Relaxed point defects in Bi2Se2S (R-3m)

Each is one defect in a periodic cell, named by the atoms that it adds and removes. Nearby atoms may have rearranged, and its site needn't be the most stable one. Unless it was free, the lattice is the bulk crystal's, which may come from another functional.

One S vacancy (Bi20S9Se20, charge +2), relaxed in r2SCAN+rVV10:
49
Lattice="-10.2399 3.5472 0 -4.096 -4.7296 -9.6552 -6.144 -5.912 9.6552" pbc="T T T"
Bi -8.19 -2.333 -7.882
Bi -12.326 -2.343 -7.801
Se -10.373 -3.46 -6.309
Se -14.346 -3.555 -6.222
Se -6.157 -3.531 -6.245
Se -12.293 0.025 -6.232
Se -16.493 -4.811 -3.358
Se -12.299 -4.727 -3.398
Se -8.226 -4.71 -3.423
Se -14.353 -1.206 -3.399
Se -6.142 -1.192 -3.387
Se -10.235 -1.06 -3.353
Bi -18.44 -5.929 -1.844
Bi -14.296 -5.919 -1.77
Bi -10.24 -5.886 -1.833
Bi -6.186 -5.888 -1.832
Bi -12.32 -2.36 -1.794
Bi -8.174 -2.357 -1.799
Bi -4.088 -2.375 -1.83
Bi -10.234 1.194 -1.85
S -16.366 -7.089 0.005
S -12.337 -7.084 -0.011
S -8.185 -7.074 -0.006
S -6.15 -3.553 0.005
S -14.32 -3.544 -0.01
S -10.236 -3.549 -0.002
S -12.288 -0.022 0.001
S -8.135 -0.014 0.006
S -4.106 -0.009 -0.01
Bi -10.237 -8.292 1.844
Bi -16.384 -4.723 1.825
Bi -12.298 -4.74 1.793
Bi -8.152 -4.74 1.788
Bi -14.285 -1.211 1.826
Bi -10.231 -1.214 1.828
Bi -6.174 -1.18 1.766
Bi -2.03 -1.17 1.839
Se -10.237 -6.038 3.346
Se -14.33 -5.905 3.382
Se -6.118 -5.892 3.395
Se -12.246 -2.389 3.419
Se -8.172 -2.372 3.393
Se -3.978 -2.288 3.353
Se -8.179 -7.124 6.224
Se -14.313 -3.566 6.239
Se -6.125 -3.543 6.215
Se -10.099 -3.637 6.303
Bi -8.145 -4.757 7.795
Bi -12.281 -4.767 7.879

One Se vacancy (Bi20S10Se19, charge +2), loosely relaxed in r2SCAN+rVV10:
49
Lattice="-10.2399 3.5472 0 -4.096 -4.7296 -9.6552 -6.144 -5.912 9.6552" pbc="T T T"
Bi -12.277 -2.358 -7.855
Bi -8.192 -2.342 -7.811
Se -10.217 -3.526 -6.264
Se -14.317 -3.507 -6.216
Se -6.087 -3.526 -6.232
Se -12.319 -0.007 -6.248
Se -8.196 -4.761 -3.397
Se -16.411 -4.741 -3.399
Se -12.274 -4.729 -3.408
Se -10.232 -1.21 -3.378
Se -6.121 -1.163 -3.408
Bi -18.457 -5.966 -1.867
Bi -10.28 -5.953 -1.895
Bi -6.259 -5.985 -1.765
Bi -14.347 -5.907 -1.821
Bi -12.177 -2.416 -1.758
Bi -8.131 -2.344 -1.838
Bi -4.087 -2.228 -1.755
Bi -10.25 1.173 -1.798
S -8.021 -7.003 -0.124
S -10.417 -3.452 -0.126
S -4.1 -0.179 -0.127
S -16.365 -7.092 0.004
S -12.287 -7.096 -0.029
S -14.355 -3.583 0.029
S -6.172 -3.539 0.019
S -12.267 0.011 0.034
S -8.199 -0.012 -0.008
Bi -10.264 -8.3 1.841
Bi -16.376 -4.747 1.826
Bi -12.301 -4.736 1.838
Bi -14.322 -1.177 1.8
Bi -6.164 -1.204 1.846
Bi -2.013 -1.213 1.845
Bi -8.151 -4.71 1.895
Bi -10.245 -1.135 1.866
Se -14.346 -5.95 3.415
Se -10.236 -5.91 3.394
Se -6.159 -5.893 3.404
Se -12.303 -2.362 3.4
Se -8.187 -2.352 3.438
Se -4.08 -2.364 3.393
Se -14.367 -3.569 6.214
Se -6.143 -3.571 6.195
Se -10.254 -3.544 6.236
Se -8.208 -7.097 6.264
Bi -12.322 -4.683 7.79
Bi -8.176 -4.691 7.785
S -16.377 -2.362 9.641

One Bi vacancy (Bi19S10Se20, charge -3), relaxed in r2SCAN+rVV10:
49
Lattice="-10.2399 3.5472 0 -4.096 -4.7296 -9.6552 -6.144 -5.912 9.6552" pbc="T T T"
Bi -12.311 -2.382 -7.889
Bi -8.201 -2.33 -7.856
Se -14.344 -3.555 -6.264
Se -10.244 -3.515 -6.295
Se -6.155 -3.52 -6.297
Se -12.322 -0.017 -6.308
Se -16.383 -4.702 -3.403
Se -12.278 -4.716 -3.388
Se -8.195 -4.736 -3.367
Se -14.357 -1.175 -3.372
Se -10.293 -1.198 -3.393
Se -6.135 -1.225 -3.381
Bi -18.438 -5.937 -1.836
Bi -14.348 -5.862 -1.796
Bi -10.243 -5.902 -1.81
Bi -6.122 -5.901 -1.757
Bi -8.151 -2.378 -1.751
Bi -4.093 -2.383 -1.752
Bi -12.288 -2.342 -1.759
Bi -10.281 1.137 -1.791
S -14.364 -3.625 -0.072
S -12.217 0.02 -0.053
S -8.184 0.029 -0.068
S -16.391 -7.12 -0.043
S -12.308 -7.113 -0.039
S -8.193 -7.092 -0.008
S -10.268 -3.54 -0.02
S -6.212 -3.523 -0.043
S -4.085 0.023 -0.003
Bi -10.256 -8.278 1.782
Bi -8.069 -4.783 1.894
Bi -16.363 -4.61 1.868
Bi -12.289 -4.601 1.869
Bi -6.059 -1.258 1.86
Bi -2.142 -1.267 1.854
Bi -10.303 -1.245 1.867
Se -14.337 -5.869 3.411
Se -10.258 -5.931 3.359
Se -6.115 -5.909 3.379
Se -8.135 -2.374 3.412
Se -4.09 -2.377 3.351
Se -12.26 -2.34 3.366
Se -10.216 -3.592 6.231
Se -14.309 -3.53 6.215
Se -6.143 -3.549 6.247
Se -8.244 -7.131 6.263
Bi -12.304 -4.717 7.806
Bi -8.219 -4.732 7.815
S -16.345 -2.365 9.609

One interstitial S atom (Bi20S11Se20, charge -2), loosely relaxed in r2SCAN+rVV10:
51
Lattice="-10.2399 3.5472 0 -4.096 -4.7296 -9.6552 -6.144 -5.912 9.6552" pbc="T T T"
Bi -12.255 -2.563 -7.996
Bi -8.194 -2.326 -7.826
Se -14.309 -3.639 -6.347
Se -10.24 -3.639 -6.322
Se -12.301 -0.544 -6.321
Se -6.148 -3.532 -6.212
Se -16.367 -4.764 -3.453
Se -8.315 -4.799 -3.51
Se -12.328 -4.699 -3.422
Se -10.264 -1.152 -3.429
Se -6.071 -1.22 -3.395
Se -14.343 -1.126 -3.392
Bi -6.202 -5.917 -1.88
Bi -12.288 -2.35 -1.86
Bi -8.213 -2.427 -1.89
Bi -18.405 -5.902 -1.836
Bi -14.347 -5.879 -1.811
Bi -10.245 -5.918 -1.839
Bi -10.165 1.192 -1.784
Bi -4.141 -2.383 -1.724
S -8.236 -7.077 -0.122
S -10.25 -3.598 -0.067
S -14.541 -3.454 -0.142
S -8.117 -0.224 -0.129
S -12.048 0.073 -0.082
S -16.359 -7.094 -0.022
S -12.31 -7.065 0.044
S -20.397 -7.041 -0.011
S -6.277 -3.619 -0.049
S -4.099 0.022 0.06
Bi -14.207 -1.039 1.59
Bi -12.511 -4.627 1.679
Bi -10.165 -1.28 1.75
Bi -6.124 -1.27 1.805
Bi -1.953 -1.113 1.801
Bi -8.213 -4.879 2.016
Bi -16.567 -4.646 2.003
Bi -10.132 -8.182 2.054
Se -12.298 -2.265 3.245
Se -5.672 -5.623 3.294
Se -3.987 -2.339 3.315
Se -14.427 -5.849 3.403
Se -10.758 -5.612 3.362
Se -8.158 -2.384 3.448
S -8.209 -7.069 3.493
Se -14.237 -3.543 6.208
Se -6.177 -3.614 6.27
Se -10.182 -3.55 6.293
Se -8.205 -7.093 6.495
Bi -12.258 -4.715 7.811
Bi -8.164 -4.684 7.975

One interstitial Se atom (Bi20S10Se21, charge -2), loosely relaxed in r2SCAN+rVV10:
51
Lattice="-10.2399 3.5472 0 -4.096 -4.7296 -9.6552 -6.144 -5.912 9.6552" pbc="T T T"
S -13.861 -1.404 -9.486
Bi -8.129 -2.424 -7.942
Bi -12.215 -2.424 -7.702
Se -6.059 -3.566 -6.375
Se -14.413 -3.437 -6.274
Se -12.377 0.03 -6.341
Se -9.916 -3.546 -6.107
Se -2.057 -1.686 -3.505
Se -12.26 -4.753 -3.382
Se -16.288 -4.651 -3.252
Se -14.353 -1.204 -3.29
Se -10.215 -1.233 -3.282
Se -6.145 -1.186 -3.307
Se -8.128 -4.685 -3.248
Bi -18.409 -5.894 -1.801
Bi -10.221 -5.892 -1.769
Bi -14.298 -5.935 -1.734
Bi -6.113 -5.886 -1.654
Bi -12.278 -2.4 -1.734
Bi -4.111 -2.376 -1.742
Bi -10.228 1.143 -1.72
Bi -8.173 -2.35 -1.638
S -16.336 -7.063 0.034
S -8.159 -7.106 0.02
S -14.3 -3.54 0.111
S -10.244 -3.525 0.09
S -6.203 -3.504 0.127
S -12.312 -0.078 0.06
S -8.225 -0.039 0.127
S -12.251 -6.561 0.275
S -4.538 -0.232 0.285
Bi -10.298 -8.353 1.551
Bi -2.025 -1.091 1.563
Bi -16.389 -4.767 1.874
Bi -8.249 -4.74 1.899
Bi -14.326 -1.101 1.908
Bi -10.316 -1.17 1.996
Bi -12.305 -4.683 2.056
Bi -6.159 -1.171 2.087
Se -10.242 -6.1 3.395
Se -14.383 -6.023 3.437
Se -3.893 -2.23 3.36
Se -6.16 -5.909 3.47
Se -8.453 -2.539 3.622
Se -12.401 -2.046 3.599
Bi -8.195 -4.742 6.148
Se -10.71 -3.366 6.134
Se -5.704 -3.304 6.07
Se -14.391 -3.605 6.336
Bi -12.311 -4.735 7.951
Se -8.255 -4.685 8.741

One interstitial Se atom (Bi20S10Se21, charge -1, atomic moments summing to 0.7 μB), relaxed in r2SCAN+rVV10:
51
Lattice="-10.2399 3.5472 0 -4.096 -4.7296 -9.6552 -6.144 -5.912 9.6552" pbc="T T T"
S -13.952 -1.467 -9.407
Bi -8.178 -2.366 -7.773
Bi -12.233 -2.458 -7.631
Se -6.097 -3.564 -6.25
Se -14.408 -3.546 -6.183
Se -12.352 0.001 -6.215
Se -10.056 -3.626 -6.068
Se -2.077 -1.555 -3.416
Se -12.338 -4.793 -3.328
Se -10.256 -1.257 -3.289
Se -14.369 -1.212 -3.29
Se -6.192 -1.196 -3.283
Se -16.408 -4.711 -3.238
Se -8.222 -4.71 -3.234
Bi -10.301 -6.036 -1.818
Bi -18.674 -5.848 -1.839
Bi -14.411 -5.918 -1.678
Bi -6.164 -5.92 -1.701
Bi -12.322 -2.424 -1.732
Bi -8.226 -2.378 -1.662
Bi -4.136 -2.36 -1.723
Bi -10.242 1.125 -1.731
Se -11.547 -9.195 -1.134
S -16.419 -7.091 0.09
S -8.196 -7.11 0.055
S -10.303 -3.603 0.082
S -14.347 -3.537 0.134
S -6.17 -3.526 0.103
S -12.327 -0.063 0.08
S -8.211 -0.014 0.138
S -4.264 -0.03 0.11
S -12.388 -6.761 0.294
Bi -1.963 -1.148 1.716
Bi -10.258 -8.318 1.793
Bi -8.226 -4.735 1.807
Bi -16.427 -4.797 1.879
Bi -10.306 -1.205 1.947
Bi -14.317 -1.133 1.91
Bi -6.059 -1.133 1.863
Bi -12.356 -4.7 1.985
Se -3.921 -2.237 3.337
Se -10.234 -5.992 3.43
Se -6.186 -5.918 3.435
Se -14.412 -5.943 3.523
Se -8.263 -2.425 3.464
Se -12.358 -2.178 3.58
Se -5.58 -3.171 5.784
Bi -8.039 -4.629 5.9
Se -14.441 -3.562 6.335
Se -10.597 -3.397 6.252
Bi -12.348 -4.724 7.982

One interstitial Bi atom (Bi21S10Se20, charge +5), relaxed in r2SCAN+rVV10:
51
Lattice="-10.2399 3.5472 0 -4.096 -4.7296 -9.6552 -6.144 -5.912 9.6552" pbc="T T T"
Bi -12.212 -2.575 -7.985
Bi -8.186 -2.376 -7.885
Se -12.244 -0.257 -6.426
Se -10.231 -3.557 -6.293
Se -6.122 -3.56 -6.321
Se -14.275 -3.537 -6.304
Se -8.173 -4.806 -3.535
Se -16.352 -4.734 -3.505
Se -12.284 -4.69 -3.485
Se -6.119 -1.268 -3.474
Se -10.199 -1.183 -3.482
Se -14.356 -1.163 -3.441
Se -2.02 -1.245 -2.883
Bi -18.4 -5.899 -1.907
Bi -10.217 -5.907 -1.895
Bi -6.212 -5.943 -1.929
Bi -14.331 -5.769 -1.932
Bi -8.214 -2.483 -1.929
Bi -12.291 -2.33 -1.943
Bi -9.945 0.973 -1.776
Bi -4.3 -2.466 -1.716
S -16.342 -7.093 -0.097
S -8.201 -7.124 -0.099
S -8.064 -0.134 -0.098
S -10.284 -10.463 -0.012
S -12.226 -7.069 0.007
S -14.234 -3.707 -0.043
S -6.275 -3.655 0.026
S -10.211 -3.531 -0.049
S -4.075 0.008 -0.043
S -12.417 -0.081 0.065
Bi -10.302 -8.431 1.606
Bi -16.382 -4.875 1.622
Bi -8.248 -4.502 1.685
Bi -14.239 -1.093 1.739
Bi -12.401 -4.657 1.826
Bi -10.224 -1.177 1.838
Bi -6.016 -1.17 1.836
Bi -2.027 -1.205 1.829
Se -14.368 -5.893 3.335
Se -6.243 -5.983 3.392
Se -4.036 -2.4 3.412
Se -12.338 -2.279 3.37
Se -8.107 -2.273 3.352
Se -10.328 -4.925 4.033
Bi -8.581 -7.057 4.194
Se -10.254 -3.55 6.083
Se -14.343 -3.654 6.227
Se -6.154 -3.565 6.203
Bi -12.242 -4.847 7.764
Bi -8.151 -4.513 7.928

One interstitial Bi atom (Bi21S10Se20, charge +3), relaxed in r2SCAN+rVV10:
51
Lattice="-10.2399 3.5472 0 -4.096 -4.7296 -9.6552 -6.144 -5.912 9.6552" pbc="T T T"
Bi -12.324 -2.493 -7.912
Bi -8.316 -2.25 -7.868
Se -6.134 -3.512 -6.464
Se -12.344 -0.022 -6.479
Se -14.314 -3.583 -6.233
Se -10.256 -3.499 -6.238
Bi -4.09 -2.365 -4.83
Se -16.42 -4.715 -3.473
Se -12.308 -4.692 -3.451
Se -8.172 -4.748 -3.458
Se -10.21 -1.246 -3.416
Se -14.316 -1.176 -3.238
Se -6.082 -1.163 -3.183
Bi -18.469 -5.926 -1.933
Bi -10.26 -5.909 -1.931
Bi -14.378 -5.848 -1.911
Bi -6.22 -5.951 -1.824
Bi -8.222 -2.479 -1.774
Bi -12.176 -2.405 -1.796
Bi -10.111 1.066 -1.793
Bi -4.064 -2.348 -1.373
S -12.346 -7.058 -0.087
S -8.169 -7.049 -0.083
S -10.184 -3.561 -0.052
S -16.416 -7.083 0.006
S -14.386 -3.533 0.045
S -8.155 -0.013 -0.014
S -6.161 -3.592 0.076
S -12.224 -0.038 0.081
S -4.077 0.042 0.07
Bi -10.267 -8.292 1.369
Bi -12.393 -4.689 1.79
Bi -8.111 -4.692 1.818
Bi -16.348 -4.616 1.766
Bi -1.994 -1.281 1.812
Bi -14.312 -1.184 1.925
Bi -10.194 -1.248 1.904
Bi -6.102 -1.168 1.927
Se -10.253 -5.916 3.233
Se -14.359 -5.847 3.409
Se -12.264 -2.402 3.445
Se -6.159 -5.894 3.451
Se -8.149 -2.381 3.466
Se -4.053 -2.335 3.456
Se -14.315 -3.595 6.232
Se -6.184 -3.576 6.194
Se -10.256 -3.512 6.225
Se -8.195 -7.13 6.459
Bi -8.243 -4.632 7.837
Bi -12.247 -4.603 7.903
S -16.398 -2.404 9.58

S in place of one Bi atom (Bi19S11Se20, charge +1), loosely relaxed in r2SCAN+rVV10:
50
Lattice="-10.2399 3.5472 0 -4.096 -4.7296 -9.6552 -6.144 -5.912 9.6552" pbc="T T T"
Bi -8.179 -2.428 -7.802
Bi -12.249 -2.34 -7.779
Se -6.14 -3.586 -6.255
Se -14.321 -3.528 -6.272
Se -10.22 -3.587 -6.25
Se -12.253 0.044 -6.245
Se -8.165 -4.786 -3.417
Se -16.399 -4.713 -3.368
Se -12.283 -4.718 -3.399
Se -14.342 -1.206 -3.384
Se -10.288 -1.192 -3.418
Se -6.131 -1.176 -3.409
Bi -8.176 -2.393 -1.851
Bi -18.423 -5.909 -1.833
Bi -14.323 -5.864 -1.794
Bi -10.237 -5.916 -1.833
Bi -6.138 -5.909 -1.762
Bi -4.113 -2.378 -1.782
Bi -12.308 -2.339 -1.831
Bi -10.285 1.16 -1.838
S -8.196 -7.104 0.011
S -16.381 -7.024 0.041
S -12.288 -7.019 0.042
S -14.333 -3.622 -0.017
S -10.174 -3.571 0.031
S -6.18 -3.492 -0.049
S -12.253 0.046 -0.045
S -4.098 -0.037 0.007
S -0.054 -0.031 0.043
S -8.215 -0.065 0.071
Bi -16.323 -4.763 1.726
Bi -12.342 -4.785 1.74
Bi -8.233 -4.663 1.733
Bi -6.211 -1.238 1.742
Bi -1.982 -1.199 1.709
Bi -10.264 -1.095 1.735
Bi -10.218 -8.267 1.862
S -14.351 -1.173 2.319
Se -4.105 -2.679 3.348
Se -12.599 -2.168 3.346
Se -14.324 -5.936 3.376
Se -10.224 -5.869 3.375
Se -5.844 -5.733 3.354
Se -8.257 -2.344 3.357
Se -8.181 -7.074 6.236
Se -10.275 -3.572 6.222
Se -14.305 -3.551 6.262
Se -6.176 -3.561 6.268
Bi -12.272 -4.725 7.782
Bi -8.224 -4.742 7.812

Se in place of one Bi atom (Bi19S10Se21, charge +1), loosely relaxed in r2SCAN+rVV10:
50
Lattice="-10.2399 3.5472 0 -4.096 -4.7296 -9.6552 -6.144 -5.912 9.6552" pbc="T T T"
Bi -8.177 -2.424 -7.816
Bi -12.252 -2.35 -7.803
Se -10.232 -3.567 -6.266
Se -6.138 -3.564 -6.259
Se -14.322 -3.525 -6.288
Se -12.265 0.024 -6.259
Se -8.162 -4.778 -3.412
Se -16.401 -4.713 -3.36
Se -12.296 -4.713 -3.393
Se -14.331 -1.208 -3.369
Se -10.284 -1.195 -3.405
Se -6.128 -1.174 -3.409
Bi -8.179 -2.38 -1.858
Bi -18.429 -5.9 -1.827
Bi -14.33 -5.866 -1.795
Bi -10.243 -5.912 -1.843
Bi -6.143 -5.904 -1.757
Bi -4.12 -2.377 -1.77
Bi -12.305 -2.341 -1.807
Bi -10.272 1.171 -1.834
S -8.192 -7.106 -0.001
S -16.392 -7.025 0.033
S -12.287 -7.024 0.032
S -14.327 -3.618 0
S -10.17 -3.577 0.032
S -6.169 -3.491 -0.043
S -12.252 0.046 -0.025
S -4.098 -0.024 -0.005
S -0.074 -0.023 0.022
S -8.211 -0.075 0.063
Bi -16.337 -4.78 1.729
Bi -12.332 -4.792 1.741
Bi -8.233 -4.669 1.738
Bi -6.205 -1.228 1.737
Bi -1.988 -1.188 1.713
Bi -10.257 -1.113 1.741
Bi -10.222 -8.27 1.845
Se -14.348 -1.186 2.26
Se -14.324 -5.938 3.37
Se -10.209 -5.88 3.37
Se -5.929 -5.789 3.385
Se -4.099 -2.58 3.38
Se -8.235 -2.346 3.353
Se -12.503 -2.23 3.387
Se -8.183 -7.088 6.248
Se -10.283 -3.56 6.229
Se -14.321 -3.553 6.266
Se -6.173 -3.556 6.262
Bi -12.281 -4.719 7.781
Bi -8.213 -4.742 7.801

Bi in place of one S atom (Bi21S9Se20, charge -1), loosely relaxed in r2SCAN+rVV10:
50
Lattice="-10.2399 3.5472 0 -4.096 -4.7296 -9.6552 -6.144 -5.912 9.6552" pbc="T T T"
Bi -8.155 -2.392 -7.832
Bi -12.229 -2.404 -7.748
Se -14.32 -3.564 -6.218
Se -10.065 -3.636 -6.188
Se -6.133 -3.511 -6.201
Se -12.233 -0.003 -6.207
Se -16.243 -4.635 -3.461
Se -10.249 -1.371 -3.476
Se -12.27 -4.771 -3.383
Se -8.156 -4.777 -3.383
Se -14.312 -1.16 -3.382
Se -6.148 -1.19 -3.4
Bi -18.396 -5.897 -1.925
Bi -10.257 1.134 -1.931
Bi -14.349 -5.908 -1.832
Bi -10.221 -5.944 -1.802
Bi -6.11 -5.909 -1.806
Bi -12.278 -2.392 -1.824
Bi -8.192 -2.387 -1.834
Bi -4.087 -2.34 -1.807
S -16.4 -7.109 -0.009
S -12.244 -7.103 0.015
S -8.178 -7.116 -0.008
S -14.332 -3.563 0.008
S -10.237 -3.543 -0.002
S -6.144 -3.535 -0.012
S -12.295 0.022 -0.003
S -8.231 0.003 -0.028
S -4.077 0.022 -0.004
Bi -16.384 -4.76 1.795
Bi -12.281 -4.71 1.83
Bi -8.195 -4.711 1.816
Bi -14.364 -1.187 1.796
Bi -10.25 -1.159 1.788
Bi -6.123 -1.191 1.824
Bi -10.215 -8.233 1.921
Bi -2.072 -1.206 1.914
Se -14.327 -5.906 3.39
Se -6.16 -5.935 3.373
Se -12.317 -2.321 3.373
Se -8.201 -2.325 3.373
Se -10.225 -5.729 3.471
Se -4.229 -2.46 3.452
Se -8.242 -7.095 6.2
Se -14.343 -3.585 6.193
Se -10.41 -3.461 6.18
Se -6.153 -3.529 6.211
Bi -8.246 -4.691 7.746
Bi -12.318 -4.71 7.823
Bi -16.379 -2.365 9.651

Bi in place of one Se atom (Bi21S10Se19, charge -1), relaxed in r2SCAN+rVV10:
50
Lattice="-10.2399 3.5472 0 -4.096 -4.7296 -9.6552 -6.144 -5.912 9.6552" pbc="T T T"
Bi -12.283 -2.369 -7.833
Bi -8.216 -2.365 -7.832
Se -14.349 -3.562 -6.275
Se -6.219 -3.554 -6.255
Se -12.237 0.019 -6.257
Se -10.271 -3.545 -6.248
Bi -14.34 -1.198 -3.86
Se -16.406 -4.769 -3.378
Se -12.284 -4.779 -3.387
Se -8.233 -4.738 -3.388
Se -10.2 -1.193 -3.401
Se -6.165 -1.167 -3.397
Bi -6.113 -5.89 -1.9
Bi -4.102 -2.393 -1.907
Bi -12.314 -2.343 -1.912
Bi -18.448 -5.905 -1.776
Bi -14.337 -5.901 -1.794
Bi -10.233 -5.908 -1.771
Bi -8.188 -2.373 -1.789
Bi -10.253 1.181 -1.809
S -16.408 -7.088 0.011
S -12.3 -7.095 0.045
S -14.312 -3.542 0.016
S -6.131 -3.54 0.02
S -12.269 0.007 0.001
S -8.189 0.011 0.002
S -0.027 -0.009 0.02
S -8.291 -7.163 0.083
S -10.129 -3.592 0.067
S -4.101 0.1 0.06
Bi -10.227 -8.255 1.836
Bi -16.342 -4.688 1.807
Bi -12.284 -4.723 1.821
Bi -8.182 -4.734 1.811
Bi -14.332 -1.185 1.802
Bi -10.243 -1.216 1.783
Bi -6.14 -1.198 1.809
Bi -2.078 -1.182 1.794
Se -10.231 -5.897 3.421
Se -6.083 -5.907 3.416
Se -14.317 -5.849 3.407
Se -8.185 -2.363 3.393
Se -4.108 -2.363 3.401
Se -12.266 -2.343 3.395
Se -8.18 -7.063 6.263
Se -14.337 -3.543 6.285
Se -10.242 -3.538 6.279
Se -6.154 -3.545 6.291
Bi -12.291 -4.725 7.856
Bi -8.204 -4.716 7.874
